Relaxed point defects in YTm2Co (Pnma)

Each is one defect in a periodic cell, named by the atoms that it adds and removes. Nearby atoms may have rearranged, and its site needn't be the most stable one. Unless it was free, the lattice is the bulk crystal's, which may come from another functional.

One interstitial H atom (Co8HTm16Y8, net moment 0.2 μB), relaxed in r2SCAN with the lattice free:
33
Lattice="-6.8535 -0.048 -6.2051 6.8804 -0.0541 -6.2352 -0.0093 -9.2628 6.1428" pbc="T T T"
Tm -1.092 -0.781 -10.376
Co 0.759 -2.778 -9.622
Y -0.29 -2.371 -7.082
Co -2.648 -2.18 -5.949
Co 4.197 -2.186 -5.943
Y 0.316 -7.102 -5.377
Tm 2.268 -4.1 -5.255
Tm -4.563 -4.087 -5.229
Tm 2.204 -0.703 -5.067
Tm -4.663 -0.749 -5.021
Tm 5.628 -4.074 -4.374
Tm -1.195 -4.076 -4.303
H 0.731 -8.88 -4.195
Tm -1.153 -0.677 -4.124
Y -3.115 -7.07 -4.015
Y 3.784 -7.045 -4.037
Co 0.786 -2.534 -3.462
Co -0.794 -6.832 -2.77
Y 3.176 -2.355 -2.311
Y -3.765 -2.368 -2.25
Tm 1.157 -8.583 -2.101
Tm -5.719 -5.327 -2.14
Tm 1.215 -5.221 -2.125
Tm 4.696 -5.35 -1.243
Tm -2.215 -5.29 -1.233
Tm -2.271 -8.667 -1.085
Tm 4.566 -8.721 -1.109
Y -0.303 -2.322 -0.892
Co 2.697 -6.795 -0.371
Co -4.191 -6.804 -0.344
Y 0.312 -6.948 0.748
Co -0.756 -7.211 3.327
Tm 1.229 -8.642 4.227
